Relaxed crystal structures

Hf3N4 (I-43d), relaxed in r2SCANh:
{"group": "I-43d", "cell": {"a": 6.7}, "sites": [["Hf", "12a", 0.375, 0, 0.25], ["N", "16c", 0.0648, 0.0648, 0.0648]]}

AlN (P63mc), relaxed in PBEsol:
{"group": "P6_3mc", "cell": {"a": 3.114, "c": 4.983}, "sites": [["Al", "2b", "1/3", "2/3", 0], ["N", "2b", "1/3", "2/3", 0.382]]}
